Relaxed structures: P21/m TaSe3(10-1) on I41/amd LuPO4(100)

2 cells of TaSe3(10-1) on 2 of LuPO4(100), with [010] along [010]; the film is strained by −3.1% and −4.6% in the plane and +3.4% along its normal. The learned potential PET-MAD placed the film on the substrate, for up to three pairs of terminations. DFT then relaxed up to 6 Å on each side of the interface, with the rest of the substrate held and the rest of the film rigid, and the same atoms of each slab alone.

The interface (24 Lu, 96 O, 24 P, 48 Se and 16 Ta atoms), relaxed in r2SCAN+rVV10:
208
Lattice="0 6.7079 0 -11.8254 0 0 0 0 50.4" pbc="T T F"
O -6.38 0.002 6.878
O -0.467 0.002 6.878
O -6.926 3.353 6.878
O -1.014 3.353 6.878
P -7.396 0 7.99
P -1.483 0 7.99
O -8.406 1.177 7.984
O -2.493 1.177 7.984
O -10.811 2.176 7.981
O -4.899 2.176 7.981
P -11.821 3.354 7.988
P -5.908 3.354 7.988
O -10.811 4.531 7.979
O -4.898 4.531 7.979
O -8.406 5.53 7.98
O -2.493 5.53 7.98
Lu -10.427 0.001 8.131
Lu -4.514 0.001 8.131
Lu -8.789 3.356 8.132
Lu -2.876 3.356 8.132
O -6.792 3.354 9.281
O -0.879 3.354 9.281
O -6.51 6.707 9.28
O -0.597 6.707 9.28
O -9.369 3.355 10.267
O -3.456 3.355 10.267
O -9.85 6.706 10.268
O -3.937 6.706 10.268
Lu -5.936 0.003 11.445
Lu -0.023 0.003 11.445
Lu -7.365 3.357 11.444
Lu -1.453 3.357 11.444
P -8.885 0 11.465
P -2.972 0 11.465
O -7.927 1.197 11.463
O -2.014 1.197 11.463
O -11.291 2.158 11.463
O -5.379 2.158 11.463
P -10.332 3.355 11.465
P -4.419 3.355 11.465
O -11.291 4.551 11.466
O -5.379 4.551 11.466
O -7.926 5.511 11.464
O -2.013 5.511 11.464
O -9.832 0 12.671
O -3.919 0 12.671
O -9.385 3.354 12.671
O -3.472 3.354 12.671
O -6.428 0 13.633
O -0.516 0 13.633
O -6.875 3.354 13.633
O -0.963 3.354 13.633
Lu -10.347 0 14.829
P -7.391 0 14.829
Lu -4.435 0 14.829
P -1.478 0 14.829
O -8.353 1.196 14.829
O -2.441 1.196 14.829
O -10.863 2.158 14.829
O -4.95 2.158 14.829
Lu -8.869 3.354 14.829
P -5.913 3.354 14.829
Lu -2.956 3.354 14.829
P 0 3.354 14.829
O -10.863 4.55 14.829
O -4.95 4.55 14.829
O -8.353 5.512 14.829
O -2.441 5.512 14.829
O -6.428 0 16.025
O -0.516 0 16.025
O -6.875 3.354 16.025
O -0.963 3.354 16.025
O -9.832 0 16.987
O -3.919 0 16.987
O -9.385 3.354 16.987
O -3.472 3.354 16.987
P -8.869 0 18.183
Lu -5.913 0 18.183
P -2.956 0 18.183
Lu 0 0 18.183
O -7.907 1.196 18.183
O -1.994 1.196 18.183
O -11.31 2.158 18.183
O -5.397 2.158 18.183
P -10.347 3.354 18.183
Lu -7.391 3.354 18.183
P -4.435 3.354 18.183
Lu -1.478 3.354 18.183
O -11.31 4.55 18.183
O -5.397 4.55 18.183
O -7.907 5.512 18.183
O -1.994 5.512 18.183
O -9.832 0 19.379
O -3.919 0 19.379
O -9.385 3.354 19.379
O -3.472 3.354 19.379
O -6.428 0 20.341
O -0.516 0 20.341
O -6.875 3.354 20.341
O -0.963 3.354 20.341
Lu -10.333 0 21.543
P -7.388 0 21.54
Lu -4.423 0 21.534
P -1.47 -0.001 21.543
O -8.351 1.198 21.539
O -2.434 1.197 21.546
O -10.869 2.156 21.545
O -4.955 2.155 21.542
Lu -8.888 3.353 21.543
P -5.918 3.354 21.54
P -0.01 3.353 21.547
O -10.868 4.551 21.546
O -4.955 4.552 21.542
O -8.351 5.509 21.539
O -2.434 5.51 21.545
Lu -2.971 3.354 21.556
O -6.896 3.353 22.735
O -0.985 3.353 22.743
O -6.415 6.707 22.735
O -0.483 6.707 22.73
O -9.441 3.351 23.694
O -3.548 3.353 23.704
O -9.765 6.707 23.693
O -3.894 6.705 23.665
Lu -7.46 3.351 24.843
Lu -11.76 6.706 24.849
Lu -5.833 6.705 24.846
O -1.95 1.178 24.884
Lu -1.554 3.353 24.881
O -1.949 5.527 24.887
P -2.957 6.706 24.917
O -7.845 1.176 24.982
O -11.357 2.171 24.976
O -5.463 2.173 24.995
P -10.348 3.352 24.968
P -4.446 3.351 24.983
O -11.357 4.533 24.975
O -5.463 4.529 24.998
O -7.845 5.526 24.979
P -8.856 6.705 24.965
O -3.433 3.35 26.1
O -9.329 3.351 26.088
O -9.868 6.704 26.085
O -3.942 6.707 26.061
Se -1.524 1.655 28.026
Se -1.525 5.004 28.027
Se -10.741 1.665 28.468
Se -10.742 5.006 28.467
Se -8.283 1.664 29.142
Se -8.283 5.019 29.142
Ta -0.479 3.333 29.717
Ta -0.473 6.688 29.708
Se -3.13 3.328 30.14
Se -3.127 6.682 30.14
Se -5.653 1.659 30.217
Se -5.653 5.014 30.216
Ta -7.483 3.341 30.995
Ta -7.483 6.695 30.996
Se -10.171 3.345 31.406
Se -10.171 6.699 31.405
Se -0.957 1.649 31.698
Se -0.957 5.006 31.698
Ta -3.648 1.649 32.102
Ta -3.648 5.004 32.102
Se -5.48 3.331 32.902
Se -5.48 6.685 32.903
Se -8.009 1.664 32.955
Se -8.009 5.018 32.955
Ta -10.644 1.666 33.391
Ta -10.644 5.02 33.391
Se -2.837 3.313 33.939
Se -2.837 6.666 33.939
Se -0.377 3.318 34.66
Se -0.377 6.671 34.66
Se -9.654 0.023 35.103
Se -9.654 3.377 35.103
Se -6.822 1.606 36.426
Se -6.822 4.96 36.426
Se -4.29 1.664 36.874
Se -4.29 5.018 36.874
Se -1.824 1.66 37.602
Se -1.824 5.014 37.602
Ta -5.843 3.318 38.149
Ta -5.843 6.672 38.149
Se -11.034 1.645 38.623
Se -8.49 3.313 38.582
Se -11.034 4.998 38.623
Se -8.49 6.667 38.582
Ta -1.032 3.329 39.434
Ta -1.032 6.683 39.434
Se -3.711 3.329 39.84
Se -3.711 6.683 39.84
Se -6.319 1.641 40.133
Se -6.319 4.995 40.133
Ta -8.998 1.64 40.531
Ta -8.998 4.993 40.531
Se -10.822 3.319 41.326
Se -10.822 6.673 41.326
Se -1.54 1.652 41.39
Se -1.54 5.006 41.39
Ta -4.192 1.651 41.827
Ta -4.192 5.005 41.827
Se -8.22 3.313 42.381
Se -8.22 6.668 42.381
Se -5.765 3.325 43.102
Se -5.765 6.679 43.102
Se -3.179 3.329 43.53
Se -3.179 6.683 43.53

The strained slab of P21/m TaSe3(10-1) alone (48 Se and 16 Ta atoms), relaxed in r2SCAN+rVV10:
64
Lattice="0 6.7079 0 -11.8254 0 0 0 0 28.8" pbc="T T F"
Se -1.531 1.651 6.645
Se -1.531 5.005 6.645
Se -10.763 1.656 7.064
Se -10.763 5.01 7.064
Se -8.303 1.663 7.805
Se -8.303 5.017 7.805
Ta -0.504 3.331 8.329
Ta -0.504 6.685 8.329
Se -3.147 3.327 8.77
Se -3.147 6.681 8.77
Se -5.677 1.659 8.872
Se -5.677 5.013 8.872
Ta -7.505 3.339 9.648
Ta -7.505 6.693 9.648
Se -10.195 3.342 10.039
Se -10.195 6.696 10.039
Se -0.976 1.65 10.322
Se -0.976 5.004 10.322
Ta -3.667 1.649 10.738
Ta -3.667 5.003 10.738
Se -5.491 3.33 11.55
Se -5.491 6.684 11.55
Se -8.029 1.663 11.606
Se -8.029 5.017 11.606
Ta -10.666 1.665 12.026
Ta -10.666 5.019 12.026
Se -2.858 3.312 12.574
Se -2.858 6.665 12.574
Se -0.399 3.317 13.295
Se -0.399 6.67 13.295
Se -9.676 0.022 13.738
Se -9.676 3.376 13.738
Se -6.844 1.605 15.061
Se -6.844 4.959 15.061
Se -4.311 1.663 15.509
Se -4.311 5.017 15.509
Se -1.845 1.659 16.237
Se -1.845 5.013 16.237
Ta -5.864 3.317 16.784
Ta -5.864 6.671 16.784
Se -8.512 3.312 17.218
Se -8.512 6.666 17.218
Se -11.056 1.644 17.258
Se -11.056 4.998 17.258
Ta -1.054 3.328 18.069
Ta -1.054 6.682 18.069
Se -3.732 3.328 18.475
Se -3.732 6.682 18.475
Se -6.34 1.64 18.768
Se -6.34 4.994 18.768
Ta -9.019 1.639 19.166
Ta -9.019 4.992 19.166
Se -1.561 1.651 20.026
Se -10.843 3.318 19.961
Se -1.561 5.005 20.026
Se -10.843 6.672 19.961
Ta -4.213 1.65 20.462
Ta -4.213 5.004 20.462
Se -8.242 3.313 21.016
Se -8.242 6.667 21.016
Se -5.786 3.324 21.737
Se -5.786 6.678 21.737
Se -3.2 3.328 22.165
Se -3.2 6.681 22.165
